Relaxed surfaces of NbSi (Pnma)

Miller indices refer to the conventional cell with roughly a = 6.7 Å, b = 3.7 Å, c = 5.0 Å. A slab's termination, or an adsorbate's site, needn't be the most stable one. Unless it was free, the lattice is the bulk crystal's, which may come from another functional.

A (210) slab with N added as an adsorbate (NNb12Si12), relaxed in RPBE with the first 12 atoms held:
25
Lattice="5.064 0 0 0 10.0367 0 0 0 20.5514" pbc="T T F"
Si 4.273 4.432 6.057
Si 3.323 9.45 6.057
Nb 3.108 1.972 6.565
Si 0.629 2.586 6.611
Nb 4.488 6.99 6.565
Si 1.903 7.605 6.611
Nb 1.817 4.956 6.907
Nb 0.715 9.974 6.907
Si 4.438 1.627 8.616
Si 3.159 6.645 8.616
Nb 4.454 4.245 8.859
Nb 3.143 9.264 8.859
Nb 1.919 2.203 9.205
Nb 0.608 7.24 9.196
Si 1.88 4.83 9.428
Si 0.654 9.861 9.458
Nb 3.217 6.506 11.136
Nb 4.248 1.444 11.214
Si 4.481 8.781 11.314
Si 3.143 3.872 11.361
Nb 0.559 4.494 11.51
Nb 1.985 9.456 11.596
Si 1.554 2.152 12.087
Si 0.796 6.999 12.054
N 2.744 0.978 12.64
